Trigonal Pt4SiP from first principles

This crystal was derived from Rh4SiP (R-3m; itself a constructed crystal) by replacing Rh by Pt.

The geometry is from r2SCAN (our DFT code, 500 eV cutoff) under symmetry constraints. Values from the hybrid HSE06 (our DFT code) follow a separate relaxation.

Computing times, on virtual CPUs of a shared AMD EPYC server
Method | k-points | One run
r2SCAN (our DFT code) | 11×11×11 | 67 s on 1 CPU
TM (VASP) | 11×11×11 | not given
r2SCAN+SOC (our DFT code) | 11×11×11 | 65 s on 2 CPUs
HSE06 (our DFT code) | 9×9×9 | 33 s on 8 CPUs
One run is the wall time to compute the 6-atom cell from scratch, at fixed geometry with those k-points, plus any analysis of its bands, orbitals and charges, which differs between methods.

A machine-learned potential finds that this structure, once disturbed, distorts and gains at least 21 meV per atom. The formation energy's elemental references include orthorhombic P. The plasma energy is the unscreened one, from the bands' slopes on the Fermi surface, which was sampled on a fine grid of its own, and not on the k-mesh. It is not the plasmon's energy, which is shifted by transitions between bands. Among metals that have been measured, Drude fits to optical data mostly come within 10% of such values for simple and noble metals. They are up to about 40% lower for transition metals and their compounds, and lower still for strongly correlated ones. The mean over directions is a root mean square. Spin-orbit coupling can matter with Pt: in tests on metals with 5d elements, it lowered the plasma energy by 5% typically and 17% at most. The product ρλ of resistivity and mean free path follows from the Fermi surface alone, which was sampled on a fine grid of its own, and not on the k-mesh. It assumes one mean free path λ for all electrons, and gives neither ρ nor λ by itself. The smaller it is, the less resistivity a thin film's or wire's surfaces add. As a guide to real films it is rough: among metals that have been measured, fits to resistivity against thickness match it for some, and are larger for most, at times tenfold. The mean over directions is a harmonic one. Spin-orbit coupling can matter with Pt: in tests on W and Pt, it raised ρλ by 10 to 25%. HSE06 tends to make a metal's bands too wide and its moments too large, so a GGA is often nearer to measurement.

The crystal is trigonal (R-3m). Its primitive cell in extended XYZ format, in Å:
6
Lattice="2.0167 3.493 0 -2.0167 3.493 0 0 -2.3287 6.5966" pbc="T T T"
Si 0 0 0
P 0 2.329 3.298
Pt 0 0 2.477
Pt 0 4.657 4.12
Pt 0 2.329 0.835
Pt 0 2.329 5.762

Formation energy (eV/atom): r2SCAN gives −0.500, HSE06 gives −0.580
Volume per atom (Å³): r2SCAN gives 15.49, HSE06 gives 15.35
Drude plasma energy (mean over directions), in eV: r2SCAN gives 5.80
Resistivity times mean free path, ρλ (mean over directions), in 10⁻¹⁶ Ω m²: r2SCAN gives 8.24

It has no band gap in r2SCAN, and the states at the Fermi level are mainly Pt d. It has none in HSE06 either.

At 0 K, PBEsol in our DFT code finds it unstable against strain.